Relaxed structures from a DFT study of an O vacancy in amorphous In-Ga-Zn oxide (In:Ga:Zn = 3:2:1)

They can include metastable forms and reference structures, such as a clean host or a free molecule. Learned potentials proposed many of the starting structures, and made any amorphous part.

A periodic cell (Ga24In36O101Zn12, charge +2), relaxed in r2SCAN:
173
Lattice="13.0773 0 0 0 13.0773 0 0 0 13.0773" pbc="T T T"
In 1.608 0.593 0.047
O 7.276 1.087 0.007
In 1.09 3.897 0.307
O 5.314 6.714 0.489
In 10.59 9.395 0.569
O 0.903 10.477 0.605
Ga 11.796 1.286 0.715
In 8.721 12.765 0.829
In 8.941 5.129 0.877
O 12.582 8.216 0.949
O 2.953 4.779 1.058
O 3.192 8.915 1.096
O 2.862 12.375 1.154
O 7.654 11.092 1.349
O 1.912 2.196 1.368
O 0.007 0.187 1.505
O 4.901 1.422 1.459
Zn 7.709 8.478 1.51
Ga 1.252 8.801 1.608
In 6.816 2.361 1.705
O 5.45 4.027 1.836
O 11.318 2.441 2.08
O 0.311 4.586 2.139
O 10.519 5.779 2.062
O 7.888 6.592 2.108
O 10.918 10.937 2.102
In 12.449 6.455 2.192
In 3.648 2.931 2.313
O 8.445 3.617 2.298
In 12.92 11.359 2.344
In 5.981 5.939 2.445
O 1.42 7.071 2.39
O 9.576 8.684 2.363
O 6.063 9.201 2.38
Zn 4.238 12.884 2.38
O 8.819 0.766 2.552
Ga 2.668 5.758 2.614
Ga 4.307 8.627 2.646
Ga 9.664 2.366 2.86
Zn 1.25 0.886 3.009
O 4.184 6.8 3.129
Ga 6.774 10.838 3.149
Ga 12.549 3.363 3.167
O 0.764 9.665 3.193
O 5.855 12.47 3.298
Ga 9.99 10.098 3.513
O 3.14 1.008 3.603
In 9.632 6.859 3.622
O 6.514 2.262 3.868
O 3.041 4.344 3.906
O 8.545 11.133 3.983
O 0.536 2.258 4.127
O 3.669 9.467 4.139
O 0.688 12.263 4.15
O 11.846 7.008 4.197
Zn 9.237 13.027 4.333
O 11.55 4.009 4.526
O 6.385 5.375 4.528
Ga 6.245 0.622 4.64
Zn 12.751 8.712 4.648
Zn 2.033 10.527 4.608
O 9.34 2.334 4.657
In 7.753 3.732 4.773
O 11.049 0.269 4.869
O 11.082 9.748 4.94
O 6.204 10.416 5.012
Zn 1.834 3.333 5.09
O 8.672 8.134 5.076
O 8.897 5.51 5.2
Ga 3.249 0.446 5.337
In 4.534 5.7 5.452
Ga 12.617 12.703 5.518
Ga 4.917 9.257 5.551
O 7.706 0.022 5.674
Ga 7.398 6.898 5.65
O 5.663 7.571 5.707
In 11.07 2.293 5.819
O 4.935 0.887 5.9
In 11.952 5.514 5.853
O 1.017 9.422 5.908
Zn 7.743 11.004 5.914
O 2.921 11.828 5.861
O 2.794 6.445 6.051
O 2.449 1.785 6.422
In 10.092 8.833 6.605
O 12.661 1.162 6.781
O 0.873 3.805 6.761
Zn 2.335 8.124 6.787
O 8.022 3.328 6.912
O 0.254 6.603 6.852
O 4.846 4.316 7.137
O 3.872 9.428 7.116
O 12.564 11.677 7.077
O 10.994 3.917 7.174
O 10.759 6.883 7.187
Zn 1.726 5.414 7.312
O 8.798 10.305 7.282
In 8.004 1.161 7.41
In 9.365 5.241 7.378
O 7.736 6.539 7.497
Ga 0.443 10.117 7.538
Ga 3.521 11.328 7.542
O 10.08 1.267 7.638
Ga 0.947 2.142 7.555
In 4.213 2.158 7.561
Zn 6.553 3.685 8.036
O 11.845 9.201 7.98
Ga 12.49 7.428 8.248
O 6.123 1.648 8.285
O 5.253 11.202 8.349
O 1.204 8.507 8.429
In 11.521 12.964 8.35
O 3.713 0.122 8.537
O 1.904 11.054 8.572
O 7.692 12.74 8.916
O 2.414 5.948 8.98
O 5.353 7.318 9.038
Ga 5.64 12.934 8.989
In 10.379 2.823 9.084
In 4.353 5.282 9.171
Ga 7.027 6.632 9.187
O 0.889 1.344 9.256
O 3.61 3.201 9.261
In 5.262 9.349 9.318
In 8.535 10.824 9.286
O 9.7 4.842 9.452
O 6.473 4.83 9.561
O 10.605 11.567 9.635
O 9.555 9.051 9.851
Zn 11.338 9.722 9.856
In 2.114 12.75 9.946
O 12.166 3.412 10.009
O 12.494 6.677 9.952
O 8.515 2.497 10.085
In 2.003 9.217 10.181
O 11.243 0.89 10.255
O 6.936 9.965 10.396
O 7.964 6.725 10.748
O 5.845 0.158 10.771
Ga 12.823 1.838 10.753
In 1.645 5.578 10.812
In 7.784 0.825 10.935
In 11.381 5.133 10.906
O 13.004 9.531 10.853
Ga 3.33 2.66 10.964
In 8.165 4.453 10.961
O 4.009 9.134 11.024
O 3.905 5.625 11.303
Ga 9.014 8.101 11.299
O 2.13 11.033 11.324
O 1.793 3.556 11.418
Ga 10.607 12.431 11.393
O 3.018 0.854 11.518
O 0.371 12.86 11.507
O 1.813 7.6 11.684
O 8.674 12.087 11.66
O 4.794 2.792 12.038
In 12.738 7.663 11.95
Ga 0.192 11.016 12.023
O 9.911 4.615 12.213
O 10.638 7.792 12.195
O 0.007 5.504 12.283
In 3.868 7.492 12.345
O 11.376 10.987 12.338
In 7.005 10.672 12.375
In 5.05 0.672 12.589
O 12.908 2.182 12.611
O 7.234 4.412 12.822
In 5.116 4.683 12.829
O 8.377 9.054 12.801
O 10.419 0.496 12.949
O 5.201 11.561 12.904
In 3.314 10.742 13.013

A periodic cell (Ga24In36O101Zn12, charge +2), relaxed in HSE06:
173
Lattice="13.0773 0 0 0 13.0773 0 0 0 13.0773" pbc="T T T"
In 1.617 0.587 0.048
O 7.263 1.116 0.016
In 1.081 3.889 0.301
O 5.293 6.709 0.496
In 10.604 9.398 0.576
O 0.891 10.473 0.611
Ga 11.809 1.281 0.718
In 8.706 12.812 0.817
In 8.945 5.129 0.87
O 12.597 8.188 0.939
O 2.929 4.778 1.069
O 3.189 8.924 1.084
O 2.879 12.372 1.131
O 7.657 11.138 1.338
O 1.907 2.192 1.353
O 0.018 0.18 1.504
O 4.888 1.432 1.465
Zn 7.703 8.453 1.504
Ga 1.249 8.794 1.609
In 6.793 2.367 1.716
O 5.446 4.029 1.816
O 11.32 2.423 2.087
O 0.255 4.58 2.094
O 10.506 5.799 2.059
O 7.871 6.573 2.113
O 10.957 10.89 2.113
O 8.449 3.588 2.23
In 12.443 6.454 2.199
In 3.627 2.952 2.278
In 12.937 11.358 2.347
O 1.416 7.064 2.398
O 9.568 8.679 2.354
O 6.064 9.223 2.351
Zn 4.226 12.902 2.392
In 5.971 5.921 2.453
O 8.849 0.75 2.56
Ga 2.677 5.767 2.618
Ga 4.318 8.631 2.625
Ga 9.656 2.364 2.846
Zn 1.244 0.884 3.018
O 4.193 6.81 3.112
Ga 6.779 10.849 3.133
Ga 12.542 3.365 3.161
O 0.773 9.666 3.19
O 5.852 12.471 3.303
Ga 9.99 10.08 3.507
O 3.128 0.996 3.612
In 9.622 6.856 3.615
O 6.551 2.256 3.864
O 3.031 4.337 3.885
O 8.555 11.125 3.97
O 0.54 2.271 4.112
O 3.684 9.469 4.116
O 11.842 7.008 4.19
O 0.659 12.263 4.159
Zn 9.245 13.018 4.327
O 11.589 4.017 4.546
O 6.364 5.349 4.53
Ga 6.248 0.623 4.636
O 9.359 2.382 4.64
Zn 12.748 8.724 4.637
Zn 2.045 10.512 4.623
In 7.746 3.726 4.799
O 11.034 0.284 4.913
O 11.067 9.731 4.941
O 6.217 10.399 4.992
Zn 1.835 3.325 5.094
O 8.68 8.117 5.07
O 8.876 5.507 5.192
Ga 3.257 0.447 5.345
In 4.548 5.703 5.489
Ga 4.924 9.25 5.529
Ga 12.607 12.713 5.534
Ga 7.406 6.891 5.647
O 7.71 0.023 5.668
O 5.675 7.564 5.692
In 11.065 2.305 5.822
In 11.943 5.534 5.849
O 4.94 0.907 5.888
O 1.007 9.422 5.918
Zn 7.753 10.995 5.891
O 2.929 11.831 5.866
O 2.807 6.437 6.068
O 2.458 1.77 6.441
In 10.09 8.831 6.599
O 12.647 1.169 6.799
O 0.903 3.786 6.78
Zn 2.338 8.127 6.789
O 8.013 3.312 6.914
O 0.241 6.583 6.876
O 3.866 9.434 7.069
O 12.554 11.685 7.091
O 10.977 3.919 7.167
O 4.842 4.319 7.156
O 10.748 6.888 7.163
Zn 1.725 5.412 7.327
O 8.785 10.281 7.276
In 7.99 1.146 7.405
In 9.367 5.245 7.37
O 7.737 6.526 7.489
Ga 0.439 10.121 7.544
Ga 3.51 11.301 7.543
Ga 0.949 2.127 7.563
In 4.208 2.143 7.58
O 10.058 1.266 7.654
Zn 6.545 3.671 8.046
O 11.845 9.201 7.983
O 6.123 1.637 8.274
Ga 12.488 7.436 8.252
In 11.482 12.952 8.344
O 1.206 8.512 8.441
O 5.207 11.176 8.407
O 3.72 0.12 8.547
O 1.898 11.06 8.573
O 7.667 12.727 8.908
O 2.424 5.915 9.003
O 5.37 7.338 9.039
Ga 5.63 12.922 9.004
In 10.363 2.821 9.073
In 4.365 5.277 9.181
Ga 7.033 6.635 9.176
O 0.917 1.349 9.272
O 3.661 3.195 9.285
In 8.53 10.82 9.269
O 9.703 4.832 9.433
In 5.282 9.349 9.384
O 6.482 4.841 9.556
O 10.572 11.565 9.629
O 9.541 9.064 9.857
Zn 11.329 9.725 9.864
O 12.137 3.377 10.008
O 12.431 6.707 9.952
In 2.125 12.747 9.953
O 8.534 2.505 10.123
In 1.989 9.211 10.196
O 11.259 0.851 10.25
O 6.947 10 10.416
Ga 12.818 1.809 10.748
O 7.983 6.742 10.722
O 5.838 0.22 10.769
In 1.692 5.573 10.842
In 7.77 0.844 10.936
In 8.189 4.482 10.95
In 11.4 5.114 10.878
O 13.003 9.528 10.867
Ga 3.342 2.655 10.979
O 3.995 9.111 11.032
O 3.929 5.637 11.306
Ga 9.014 8.118 11.305
O 2.141 11.019 11.323
O 1.819 3.566 11.435
Ga 10.595 12.429 11.396
O 3.026 0.853 11.525
O 0.4 12.849 11.516
O 1.812 7.59 11.685
O 8.664 12.13 11.671
In 12.729 7.649 11.941
Ga 0.191 11.013 12.03
O 4.785 2.8 12.072
O 9.92 4.686 12.196
O 0.019 5.496 12.237
O 10.643 7.847 12.2
O 11.372 10.99 12.329
In 3.861 7.489 12.357
In 7.025 10.69 12.392
In 5.05 0.678 12.599
O 12.909 2.171 12.6
O 7.248 4.468 12.787
In 5.149 4.693 12.812
O 8.356 9.054 12.804
O 5.204 11.563 12.857
O 10.431 0.489 12.961
In 3.327 10.747 13.002

A periodic cell (Ga24In36O101Zn12, charge +2), relaxed in r2SCAN:
173
Lattice="13.0773 0 0 0 13.0773 0 0 0 13.0773" pbc="T T T"
In 1.088 3.931 0.281
O 5.34 6.774 0.514
In 10.586 9.401 0.564
O 0.965 10.542 0.597
Ga 11.811 1.328 0.688
In 8.757 12.896 0.725
O 3.119 12.563 0.841
O 2.946 4.861 1.017
In 8.999 5.13 0.967
O 12.606 8.259 0.958
In 6.795 2.662 1.107
O 3.251 8.98 1.093
O 7.846 11.126 1.219
O 1.933 2.217 1.293
O 0.027 0.188 1.447
O 5.079 1.445 1.539
Zn 7.729 8.341 1.464
Ga 1.306 8.83 1.582
O 5.386 4.058 1.844
O 11.225 2.411 2.079
O 0.204 4.587 2.068
O 10.917 10.921 2.083
O 10.495 5.843 2.172
O 7.888 6.538 2.203
In 12.443 6.492 2.205
In 3.638 2.911 2.272
O 8.349 3.534 2.267
In 12.914 11.362 2.323
O 1.437 7.094 2.388
O 9.545 8.67 2.436
O 6.171 9.199 2.401
Zn 4.292 12.914 2.364
In 5.972 5.915 2.519
O 8.822 0.642 2.579
Ga 2.709 5.793 2.62
Ga 4.374 8.673 2.637
Ga 6.95 10.87 2.799
Zn 1.226 0.908 2.934
Ga 9.55 2.28 2.86
Ga 12.479 3.365 3.127
O 4.217 6.864 3.154
O 0.84 9.701 3.169
O 5.803 12.217 3.287
O 3.112 0.946 3.52
Ga 10.014 10.117 3.511
O 2.965 4.314 3.8
In 9.595 6.958 3.767
O 0.54 2.283 4.021
O 8.449 10.991 4.001
O 3.766 9.594 4.105
O 0.661 12.293 4.11
O 11.865 7.059 4.214
O 6.28 5.026 4.441
Zn 9.141 12.939 4.354
O 11.547 3.962 4.546
Zn 12.852 8.708 4.6
Zn 2.039 10.576 4.589
O 9.185 2.368 4.657
O 10.948 0.258 4.854
O 11.213 9.818 4.851
Zn 1.767 3.396 5.026
In 7.981 4.023 4.961
Ga 5.97 12.595 5.096
Ga 3.187 0.507 5.293
O 9.327 5.558 5.299
O 8.77 8.37 5.433
Ga 12.582 12.768 5.469
In 4.789 5.803 5.625
Ga 4.854 9.393 5.61
O 6.026 10.81 5.604
O 4.941 0.861 5.747
O 5.77 7.761 5.651
O 7.69 12.979 5.692
In 10.99 2.294 5.81
In 11.88 5.532 5.838
O 2.95 11.86 5.831
O 1.065 9.438 5.901
O 2.956 6.45 6.064
Zn 7.912 10.778 6.068
O 2.456 1.862 6.356
O 12.65 1.217 6.616
Ga 7.371 7.921 6.563
In 10.406 9.021 6.643
O 0.84 3.828 6.713
O 0.292 6.61 6.775
Zn 2.343 8.094 6.786
O 8.03 3.355 6.981
O 12.52 11.675 6.987
O 10.94 3.899 7.213
O 4.915 4.329 7.203
Zn 1.767 5.407 7.221
O 3.818 9.448 7.153
O 9.494 10.901 7.197
In 7.902 1.142 7.335
O 10.861 6.973 7.285
O 9.976 1.211 7.548
Ga 0.876 2.147 7.49
In 4.177 2.2 7.546
In 9.45 5.388 7.518
Ga 0.483 10.17 7.521
Ga 3.456 11.354 7.555
O 7.682 6.461 7.669
O 7.174 9.35 7.722
In 10.929 12.502 8.049
O 11.973 9.239 8.066
O 6.073 1.633 8.232
Zn 6.593 3.664 8.16
Ga 12.615 7.41 8.258
O 3.641 0.22 8.445
O 1.272 8.495 8.427
O 1.837 11.106 8.538
O 5.012 11.246 8.579
O 2.4 5.892 8.93
O 7.597 12.651 8.874
In 10.348 2.735 9.044
Ga 5.533 12.962 9.014
O 5.333 7.235 9.07
In 5.417 9.306 9.14
In 8.426 10.582 9.093
O 0.92 1.44 9.213
In 4.344 5.272 9.186
O 3.725 3.205 9.313
Ga 6.994 6.569 9.387
O 9.719 4.826 9.537
O 6.471 4.766 9.708
O 9.564 8.852 9.741
O 10.444 11.389 9.718
Zn 11.307 9.632 9.945
In 2.059 12.819 9.867
O 8.479 2.467 10.047
O 12.081 3.314 10.049
O 12.577 6.622 9.953
O 11.147 0.75 10.098
In 2.054 9.245 10.165
O 6.982 9.862 10.448
Ga 12.713 1.669 10.662
O 5.738 0.278 10.769
In 7.745 0.735 10.805
In 1.63 5.634 10.779
In 11.404 5.069 10.934
O 7.939 6.654 10.931
O 13.027 9.522 10.859
Ga 3.35 2.687 10.995
In 8.189 4.374 11.028
O 4.064 9.193 10.985
O 3.909 5.711 11.286
Ga 9.043 8.051 11.29
O 2.125 11.08 11.275
Ga 10.587 12.408 11.337
O 2.989 0.891 11.436
O 1.861 3.659 11.433
O 0.338 12.877 11.415
O 1.845 7.636 11.69
O 8.672 12.11 11.695
In 12.774 7.665 11.959
Ga 0.207 11.026 12
O 4.73 2.804 12.21
O 10.684 7.808 12.177
O 9.908 4.59 12.289
O 13.064 5.523 12.292
In 3.93 7.575 12.307
In 7.111 10.647 12.322
O 11.396 10.999 12.341
O 12.925 2.166 12.545
In 4.941 0.587 12.643
O 8.446 8.996 12.826
O 10.47 0.541 12.874
O 7.302 1.104 12.922
O 7.186 4.365 12.891
In 4.957 4.777 12.864
In 3.408 10.745 12.88
O 5.332 11.498 12.928
In 1.578 0.642 13.026

A periodic cell (Ga24In36O101Zn12, charge +2), relaxed in HSE06:
173
Lattice="13.0773 0 0 0 13.0773 0 0 0 13.0773" pbc="T T T"
In 1.085 3.926 0.276
O 5.313 6.779 0.507
In 10.594 9.403 0.561
O 0.955 10.536 0.601
Ga 11.817 1.321 0.693
In 8.735 12.934 0.716
O 3.118 12.567 0.843
O 12.621 8.232 0.949
O 2.936 4.859 1.011
In 9.002 5.127 0.962
In 6.769 2.687 1.053
O 3.246 8.995 1.092
O 7.836 11.164 1.202
O 1.937 2.219 1.277
O 0.037 0.182 1.446
O 5.069 1.461 1.517
Zn 7.726 8.326 1.463
Ga 1.304 8.821 1.585
O 5.379 4.067 1.834
O 0.159 4.583 2.027
O 11.227 2.401 2.086
O 10.952 10.867 2.09
In 3.628 2.924 2.249
O 8.356 3.502 2.174
O 10.487 5.855 2.167
O 7.874 6.519 2.196
In 12.44 6.489 2.206
In 12.927 11.362 2.322
O 1.435 7.085 2.394
O 9.538 8.652 2.442
O 6.174 9.213 2.382
Zn 4.301 12.941 2.368
In 5.97 5.899 2.532
O 8.849 0.635 2.577
Ga 2.719 5.797 2.611
Ga 4.383 8.675 2.623
Ga 9.538 2.286 2.842
Ga 6.958 10.877 2.782
Zn 1.228 0.9 2.943
Ga 12.472 3.369 3.121
O 4.228 6.868 3.127
O 0.847 9.703 3.166
O 5.808 12.21 3.287
O 3.112 0.942 3.531
Ga 10.018 10.093 3.508
O 2.951 4.306 3.769
In 9.599 6.945 3.761
O 0.551 2.299 3.993
O 8.461 10.985 3.978
O 3.784 9.584 4.1
O 0.627 12.295 4.112
O 11.866 7.054 4.207
Zn 9.146 12.934 4.342
O 6.273 5.018 4.459
O 9.192 2.431 4.632
O 11.587 3.971 4.567
Zn 12.85 8.718 4.59
Zn 2.051 10.558 4.602
O 10.931 0.283 4.883
O 11.202 9.8 4.857
Zn 1.771 3.384 5.022
In 7.969 4.037 5.02
Ga 5.983 12.58 5.093
Ga 3.203 0.502 5.301
O 9.311 5.575 5.303
O 8.768 8.391 5.459
Ga 12.566 12.786 5.477
Ga 4.864 9.389 5.608
O 6.043 10.796 5.597
In 4.816 5.807 5.673
O 5.78 7.756 5.669
O 7.698 12.978 5.682
O 4.953 0.833 5.754
In 10.978 2.309 5.811
In 11.89 5.549 5.833
O 2.947 11.86 5.837
O 1.052 9.441 5.912
Zn 7.932 10.754 6.039
O 2.983 6.449 6.085
O 2.477 1.847 6.374
O 12.654 1.245 6.594
Ga 7.375 7.926 6.582
O 0.88 3.816 6.723
In 10.412 9.029 6.65
O 0.292 6.596 6.792
Zn 2.344 8.098 6.791
O 8.011 3.309 6.989
O 12.502 11.698 7.001
O 3.812 9.454 7.132
O 10.915 3.905 7.207
O 4.92 4.328 7.225
Zn 1.778 5.407 7.234
O 9.485 10.889 7.205
In 7.894 1.116 7.331
O 10.875 6.989 7.268
Ga 0.884 2.138 7.489
In 9.48 5.426 7.531
Ga 0.476 10.186 7.523
O 9.967 1.204 7.566
In 4.174 2.183 7.575
Ga 3.446 11.342 7.559
O 7.701 6.458 7.67
O 7.164 9.338 7.75
O 11.977 9.245 8.069
In 10.907 12.495 8.063
O 6.068 1.609 8.227
Zn 6.588 3.636 8.183
Ga 12.629 7.422 8.263
O 1.273 8.502 8.437
O 3.64 0.209 8.466
O 1.827 11.117 8.538
O 4.997 11.23 8.586
O 7.587 12.647 8.877
In 10.325 2.737 9.037
O 2.407 5.867 8.952
Ga 5.527 12.943 9.022
O 5.346 7.233 9.062
In 8.417 10.574 9.092
O 0.916 1.428 9.213
In 4.353 5.272 9.195
In 5.423 9.304 9.163
O 3.754 3.202 9.33
Ga 7 6.565 9.38
O 9.72 4.824 9.529
O 6.483 4.77 9.708
O 10.418 11.39 9.72
O 9.555 8.861 9.752
In 2.06 12.817 9.878
O 12.048 3.289 10.047
O 12.546 6.636 9.95
Zn 11.301 9.64 9.952
O 11.151 0.725 10.111
O 8.489 2.474 10.078
In 2.042 9.237 10.178
O 6.978 9.89 10.457
Ga 12.704 1.653 10.658
O 5.734 0.296 10.766
In 7.731 0.744 10.795
In 1.654 5.633 10.797
In 11.414 5.055 10.914
O 7.949 6.669 10.915
O 13.027 9.517 10.872
Ga 3.358 2.689 11.007
In 8.197 4.394 11.026
O 4.052 9.162 10.95
O 3.918 5.717 11.284
Ga 9.042 8.064 11.299
O 2.137 11.062 11.281
Ga 10.574 12.405 11.345
O 2.992 0.895 11.442
O 1.874 3.665 11.444
O 0.365 12.865 11.424
O 1.844 7.627 11.691
O 8.66 12.139 11.696
In 12.771 7.653 11.952
Ga 0.207 11.022 12.006
O 4.732 2.818 12.223
O 10.69 7.852 12.177
O 9.905 4.651 12.272
O 13.071 5.513 12.256
In 3.932 7.58 12.29
In 7.115 10.665 12.324
O 11.393 10.999 12.332
O 12.924 2.151 12.537
In 4.934 0.583 12.636
O 8.439 9.006 12.832
O 10.474 0.525 12.895
O 7.29 1.117 12.91
O 7.176 4.389 12.867
In 4.95 4.794 12.862
In 3.395 10.757 12.899
O 5.316 11.496 12.892
In 1.582 0.644 13.027

A periodic cell (Ga24In36O101Zn12, charge +2), relaxed in r2SCAN:
173
Lattice="13.0773 0 0 0 13.0773 0 0 0 13.0773" pbc="T T T"
O 7.385 1.088 0.008
In 1.115 3.91 0.323
O 5.367 6.662 0.466
Ga 11.845 1.362 0.636
In 10.541 9.382 0.576
In 8.895 12.717 0.623
O 0.95 10.473 0.655
In 8.998 5.078 0.897
O 12.588 8.241 0.983
O 2.983 12.409 0.981
O 2.946 4.801 1.05
O 3.241 8.947 1.194
O 7.781 11.105 1.237
O 1.966 2.176 1.3
O 0.002 0.181 1.426
O 4.994 1.332 1.506
Zn 7.677 8.368 1.456
In 6.848 2.39 1.605
Ga 1.304 8.813 1.656
O 5.417 3.961 1.777
O 11.372 2.445 2.053
O 0.29 4.634 2.11
O 10.495 5.809 2.125
O 7.877 6.52 2.114
O 10.851 10.915 2.14
In 12.422 6.497 2.223
In 3.663 2.871 2.301
O 8.547 3.508 2.277
In 12.862 11.341 2.306
O 1.415 7.086 2.442
O 9.496 8.666 2.404
O 6.127 9.234 2.429
Zn 4.275 12.79 2.359
O 9.182 0.486 2.504
In 5.974 5.851 2.462
Ga 2.678 5.78 2.612
Ga 4.367 8.657 2.725
Ga 9.716 2.199 2.82
Ga 6.92 10.909 2.84
Zn 1.28 0.879 2.932
O 4.213 6.809 3.095
Ga 12.592 3.383 3.15
O 0.764 9.697 3.211
O 3.18 0.93 3.52
O 5.768 12.207 3.479
Ga 9.915 10.078 3.555
In 9.489 6.854 3.688
O 6.802 2.059 3.768
O 3.06 4.386 3.939
O 0.683 2.314 4.004
O 0.651 12.31 4.03
O 8.349 10.966 4.116
O 11.823 7.085 4.217
O 3.696 9.447 4.237
O 6.316 4.998 4.357
Zn 9.23 12.946 4.381
Ga 6.282 0.55 4.625
O 9.491 2.181 4.644
O 11.74 3.976 4.614
Zn 2.01 10.464 4.649
In 7.908 3.709 4.715
Zn 12.754 8.766 4.651
O 11.093 9.815 4.926
Zn 1.792 3.415 5.146
O 9.296 5.342 5.18
O 8.768 8.191 5.25
Ga 3.283 0.411 5.264
In 4.611 5.528 5.386
O 10.863 12.84 5.372
O 5.638 7.501 5.51
Ga 12.702 12.636 5.484
O 4.952 0.911 5.82
In 11.705 5.654 5.791
Ga 4.066 8.472 5.779
O 2.875 11.822 5.841
O 7.684 13.007 5.752
In 11.119 2.378 5.914
O 1.022 9.328 5.918
O 3.114 6.87 5.953
Ga 7.253 7.867 6.244
Zn 7.753 11.047 6.205
O 2.484 1.748 6.309
O 12.707 1.156 6.519
In 10.187 9.044 6.671
O 8.003 3.387 6.879
O 0.919 3.668 6.866
O 4.795 4.328 7.134
O 0.091 6.352 7.148
O 7.04 9.489 7.105
O 12.776 11.671 7.07
O 10.981 4.006 7.243
O 10.669 7.035 7.274
O 3.895 9.437 7.33
In 7.997 1.237 7.434
Ga 0.984 1.936 7.447
In 9.263 5.311 7.384
Zn 1.934 7.132 7.367
O 9.382 10.901 7.39
In 4.159 2.174 7.521
Ga 0.564 10.053 7.539
Ga 3.542 11.352 7.509
O 10.078 1.311 7.63
O 7.662 6.628 7.615
In 10.877 12.412 7.599
Zn 6.522 3.724 8.025
O 11.869 9.333 8.069
O 6.092 1.71 8.211
O 5.284 11.428 8.196
Zn 0.456 4.779 8.31
Ga 12.287 7.522 8.338
O 3.641 0.218 8.513
O 1.169 8.452 8.545
O 1.976 11.012 8.595
In 5.592 9.403 8.704
O 2.186 5.742 8.9
O 7.692 12.82 8.934
Ga 5.583 13.058 8.98
In 10.464 2.847 9.106
In 4.254 5.287 9.105
O 5.257 7.319 9.076
O 1.065 1.491 9.243
O 3.722 3.209 9.283
Ga 6.928 6.627 9.319
O 9.691 4.84 9.47
In 8.6 10.983 9.5
O 6.429 4.814 9.599
O 10.759 11.876 9.689
O 12.467 3.92 9.751
O 9.632 9.191 9.933
In 2.035 12.758 9.871
O 8.516 2.477 10.031
O 12.37 6.805 10.024
Zn 11.381 9.965 10.042
In 2.123 9.302 10.196
O 11.514 1.49 10.298
O 6.912 9.923 10.252
Ga 0.069 2.404 10.629
O 5.77 0.339 10.751
O 7.997 6.704 10.785
In 7.785 0.815 10.939
Ga 3.321 2.612 10.926
In 1.696 5.654 10.908
O 0.013 9.517 10.864
In 8.162 4.386 10.96
In 11.294 5.297 10.958
Ga 11.307 12.895 11.167
O 1.722 3.516 11.303
O 3.873 5.642 11.268
Ga 9.046 8.107 11.282
O 4.015 9.27 11.274
O 2.087 11.156 11.336
O 2.918 0.843 11.46
O 0.112 12.732 11.519
O 8.478 12 11.607
O 1.851 7.631 11.715
In 12.761 7.72 11.991
Ga 0.175 10.923 12.099
O 4.654 2.765 12.15
O 9.932 4.5 12.225
O 10.617 7.676 12.231
O 0.031 5.527 12.291
In 6.966 10.612 12.257
O 11.345 10.852 12.316
In 3.928 7.529 12.375
In 4.998 0.621 12.622
O 13 2.248 12.568
O 10.548 0.526 12.761
O 7.249 4.332 12.843
In 5.116 4.669 12.793
O 8.325 9.002 12.78
In 3.398 10.687 12.913
O 5.284 11.563 12.952
In 1.577 0.549 13.064
